Crystal record: Li2ZrCl6 (R-3)

This crystal was modelled from Li2HfCl6 (R-3; itself a constructed crystal) by replacing Hf by Zr.

How was it computed?
VASP relaxed the cell in HSE06+D3, with PBE PAW potentials (Li_sv, Cl, Zr_sv), a 520 eV cutoff, Gaussian smearing of 0.02 eV, 25% exact exchange screened at 0.2 1/Å, and energies, forces and stresses corrected to twice the k-points along each axis by r2SCAN's change. A copy was also relaxed with r2SCAN+D3(BJ) (our DFT code) and the machine-learned potential SevenNet-l3i5+D3(BJ).

Computing times, on virtual CPUs of a shared AMD EPYC server
Method | k-points | One run
HSE06+D3 (VASP) | 3×3×3 | not given
r2SCAN+D3(BJ) (our DFT code) | 5×5×5 | 30 s on 1 CPU
r2SCAN+D3(BJ)-ATM (our DFT code) | 5×5×5 | 18 s on 1 CPU
HSE12s (VASP) | 3×3×3 | not given
HSE06+BSE (VASP) | 5×5×5 | not given
SevenNet-l3i5+D3(BJ) | n/a | under 1 s on 1 CPU
One run is the wall time to compute the 9-atom cell from scratch, at fixed geometry with those k-points, plus any analysis of its bands, orbitals and charges, which differs between methods. Semilocal runs correct the energies, forces and stresses of HSE06+D3 (VASP) for a coarse k-mesh, and a single run's time leaves them out. The time of a method with +BSE in its name includes its semilocal bands and screening, but not the run whose gap it borrows.

HSE06+D3 (VASP): In tests on layered crystals, this functional mostly had a layer's own lattice within 1%, but put the layers 2 to 3% too far apart. The HSE06+D3 k-mesh is coarse, which can put its gap about 0.05 eV off.

Where are the atoms?
data_Li2ZrCl6
_symmetry_space_group_name_H-M 'R-3'
_symmetry_Int_Tables_number 148
_cell_length_a 6.346
_cell_length_b 6.346
_cell_length_c 18
_cell_angle_alpha 90
_cell_angle_beta 90
_cell_angle_gamma 120
loop_
_atom_site_label
_atom_site_fract_x
_atom_site_fract_y
_atom_site_fract_z
Li1 0 0 0.333
Cl1 0.0009 0.3218 0.0771
Zr1 0 0 0

Li has 6 Cl at 2.56 Å; Zr has 6 Cl at 2.47 Å.

What is known of its stability?
At 0 K, HSE06+D3 finds no imaginary vibration at the zone centre.

What does the calculation predict?
Property | HSE06+D3 | r2SCAN+D3(BJ) | SevenNet-l3i5+D3(BJ)
Band gap (eV) | 5.01 | 3.96 | n/a
Formation energy (eV/atom) | n/a | −2.166 | −1.943
Volume per atom (Å³) | 23.25 | 22.36 | 22.23
Bulk modulus (GPa) | n/a | n/a | 14
Harmonic-mean hole mass (m_e) | n/a | 1.49 | n/a

In HSE06+D3 the gap is indirect. r2SCAN+rVV10 in the program VASP has no result, as its relaxation didn't settle in 14 steps. Excitons were added by the Bethe-Salpeter equation (HSE06+BSE, in VASP), on r2SCAN bands moved rigidly to the gap of HSE06+D3. In tests, such excitons' binding energies lay 10 to 90% above those of published calculations. The ions are held still. In a polar crystal their screening weakens the real binding, at times severalfold if it is well under 1 eV. The equation's k-mesh and limited bands can put its refractive index 5% off, or 10% near the absorption edge. HSE06's gap is often 1 to 3 eV too narrow in a wide-gap crystal, and about 1 eV in a thin film, which puts the excitons too low by as much, and an index up to 15% too high. In HSE06+BSE, the lowest direct exciton's binding energy is 1.90 eV, the lowest bright exciton's energy is 3.39 eV and the mean refractive index at 589 nm is 1.95. The binding energy counts from the smallest direct gap, and that exciton is dark or weak.